Relaxed point defects in HfZrO4 (P-4m2)

Each is one defect in a periodic cell, named by the atoms that it adds and removes. Nearby atoms may have rearranged, and its site needn't be the most stable one. Unless it was free, the lattice is the bulk crystal's, which may come from another functional.

Sr in place of one Hf atom (Hf9O40SrZr10), loosely relaxed in r2SCAN:
60
Lattice="3.5889 7.1778 -5.2154 3.5889 7.1778 5.2154 7.1778 -3.5889 -5.2154" pbc="T T T"
Zr 9.057 1.773 -7.802
Zr 8.81 5.354 -7.734
O 10.729 5.169 -7.147
O 7.04 5.089 -6.798
O 7.245 1.839 -6.723
O 8.88 7.03 -6.25
O 8.959 3.586 -6.248
O 7.22 -1.651 -5.452
Hf 7.254 0.336 -5.269
Hf 10.75 3.595 -5.233
Hf 7.172 3.67 -5.206
Hf 7.193 7.319 -5.083
Hf 10.708 7.25 -5.134
O 10.461 5.407 -4.365
O 7.248 5.438 -4.201
O 7.202 1.913 -4.074
O 10.736 9.033 -4.133
O 7.147 9.109 -4.093
O 3.546 5.015 -3.909
O 5.585 -0.073 -3.706
O 8.978 3.556 -3.714
O 12.478 10.795 -3.661
O 8.687 -0.063 -3.619
O 12.318 7.085 -3.588
O 5.493 7.192 -3.624
O 8.922 7.285 -3.646
O 5.565 3.585 -3.515
Zr 8.901 5.348 -2.736
Zr 5.492 1.723 -2.629
Zr 8.916 1.804 -2.606
Zr 5.4 5.381 -2.546
Zr 5.456 8.972 -2.527
Zr 9.019 9.044 -2.541
O 10.799 5.408 -1.708
O 7.22 5.615 -1.566
O 7.142 12.287 -1.575
O 7.145 1.587 -1.481
O 3.647 5.487 -1.465
O 7.203 8.938 -1.484
O 3.763 1.936 -1.444
O 2.089 0.014 -1.2
O 8.729 3.569 -1.24
O 9.055 7.319 -1.063
O 1.909 3.683 -1.031
O 5.499 3.752 -0.948
O 5.413 7.263 -0.947
O 5.317 10.562 -0.931
O 8.937 10.551 -0.857
Hf 7.285 7.193 -0.108
Hf 3.718 3.653 0.007
Hf 7.126 10.648 0.014
Sr 7.194 14.08 0.005
Hf 7.242 3.66 0.108
O 3.51 5.37 1.071
O 7.133 5.51 1.07
O 7.207 8.906 1.163
O 5.386 3.654 1.615
O 5.129 7.28 1.579
Zr 5.311 5.497 2.572
Zr 5.614 8.959 2.691

Sr in place of one Hf atom (Hf23O96SrZr24, charge -2), relaxed in r2SCAN:
144
Lattice="0 -7.1778 -10.4308 7.1778 10.7667 0 7.1778 -10.7667 0" pbc="T T T"
Hf 7.176 -10.831 -10.413
Hf 3.612 -7.168 -10.414
Hf 7.176 -7.172 -10.423
Hf 10.741 -7.175 -10.417
Hf 7.176 -3.518 -10.378
O 3.73 -8.96 -9.47
O 7.179 -9.016 -9.466
O 10.618 -8.961 -9.468
O 3.739 -5.388 -9.457
O 10.614 -5.391 -9.461
O 7.171 -12.654 -9.418
O 7.174 -5.345 -9.444
O 3.595 -1.796 -9.449
O 10.76 -1.796 -9.449
O 7.181 -1.694 -9.384
O 7.176 -15.918 -9.199
O 7.176 1.569 -9.195
O 5.424 -10.812 -8.878
O 8.93 -10.815 -8.879
O 5.508 -7.178 -8.85
O 8.843 -7.177 -8.851
O 1.954 -7.173 -8.82
O 12.399 -7.175 -8.819
O 1.996 -3.613 -8.826
O 12.353 -3.616 -8.829
O 5.436 -3.541 -8.841
O 8.916 -3.543 -8.84
O 5.175 0.028 -8.822
O 9.179 0.03 -8.825
Zr 5.39 -8.998 -7.866
Zr 8.964 -8.997 -7.866
Zr 8.962 -5.368 -7.85
Zr 5.371 -12.596 -7.843
Zr 8.983 -12.593 -7.839
Zr 1.763 -5.38 -7.789
Zr 5.391 -5.368 -7.847
Zr 12.592 -5.382 -7.794
Zr 5.371 -1.754 -7.825
Zr 8.982 -1.752 -7.827
Zr 5.417 1.797 -7.792
Zr 8.944 1.801 -7.795
O 7.176 -12.588 -6.813
O 3.609 -8.984 -6.807
O 7.175 -9.002 -6.816
O 10.746 -8.986 -6.81
O 3.605 -5.366 -6.798
O 10.748 -5.379 -6.798
O 7.178 -5.347 -6.793
O 3.585 -1.794 -6.787
O 7.177 -1.766 -6.786
O 10.77 -1.803 -6.786
O 7.182 1.861 -6.694
O 7.176 5.295 -6.697
O 5.381 -10.784 -6.279
O 8.971 -10.782 -6.277
O 5.392 -7.169 -6.243
O 8.959 -7.179 -6.243
O 1.775 -3.615 -6.219
O 5.378 -3.568 -6.224
O 8.975 -3.572 -6.224
O 12.576 -3.617 -6.22
O 5.398 0.025 -6.221
O 8.962 0.017 -6.223
O 5.364 3.58 -6.195
O 8.994 3.584 -6.195
Hf 7.176 -10.757 -5.252
Hf 3.569 0.012 -5.254
Hf 10.787 0.005 -5.252
Hf 3.616 -7.177 -5.225
Hf 7.176 -7.173 -5.225
Hf 10.739 -7.173 -5.231
Hf 3.587 -3.595 -5.218
Hf 7.177 -3.598 -5.24
Hf 10.764 -3.593 -5.223
Hf 7.181 -0.006 -5.186
Hf 7.18 3.593 -5.186
Hf 7.175 7.182 -5.176
O 7.183 -12.556 -4.233
O 7.166 -8.962 -4.249
O 3.583 -5.388 -4.22
O 7.172 -5.382 -4.221
O 10.772 -5.388 -4.222
O 3.569 -1.775 -4.228
O 7.181 -1.808 -4.21
O 10.777 -1.781 -4.226
O 3.582 1.789 -4.226
O 7.174 1.784 -4.165
O 10.778 1.783 -4.227
O 7.182 5.396 -4.158
O 5.368 -7.174 -3.658
O 8.976 -7.174 -3.661
O 5.372 -3.593 -3.662
O 8.979 -3.597 -3.661
O 1.751 0.013 -3.737
O 12.599 0.001 -3.736
O 1.804 -3.589 -3.641
O 12.556 -3.588 -3.644
O 5.385 -0.007 -3.647
O 8.968 -0.003 -3.648
O 5.411 3.592 -3.629
O 8.948 3.588 -3.63
Zr 5.354 -8.994 -2.632
Zr 9.004 -8.991 -2.629
Zr 5.378 -5.387 -2.611
Zr 8.976 -5.386 -2.611
Zr 1.818 -1.76 -2.635
Zr 5.392 -1.808 -2.617
Zr 8.958 -1.805 -2.617
Zr 12.534 -1.764 -2.627
Zr 5.406 1.796 -2.607
Zr 8.948 1.798 -2.603
Zr 5.393 5.388 -2.595
Zr 8.957 5.391 -2.595
O 7.18 -8.858 -1.637
O 3.586 -5.397 -1.594
O 7.178 -5.431 -1.603
O 10.767 -5.39 -1.595
O 3.619 -1.988 -1.624
O 10.734 -1.974 -1.619
O 7.174 -1.766 -1.589
O 7.177 1.734 -1.558
O 3.622 1.959 -1.613
O 10.73 1.961 -1.616
O 7.175 5.41 -1.556
O 7.176 8.854 -1.629
O 2.046 -0.01 -1.227
O 12.311 0 -1.224
O 5.373 -7.161 -0.997
O 8.983 -7.155 -0.993
O 5.428 -3.657 -1.024
O 8.925 -3.651 -1.026
O 5.352 -0.009 -1.032
O 8.998 -0.014 -1.032
O 5.431 3.636 -0.995
O 8.921 3.634 -0.995
O 5.373 7.145 -0.983
O 8.977 7.138 -0.985
Hf 7.177 -7.209 -0.067
Hf 7.176 7.207 -0.055
Sr 7.178 -10.766 -0.005
Hf 3.605 -3.589 -0.017
Hf 10.745 -3.589 -0.013
Hf 3.607 3.591 -0.011
Hf 10.751 3.59 -0.015
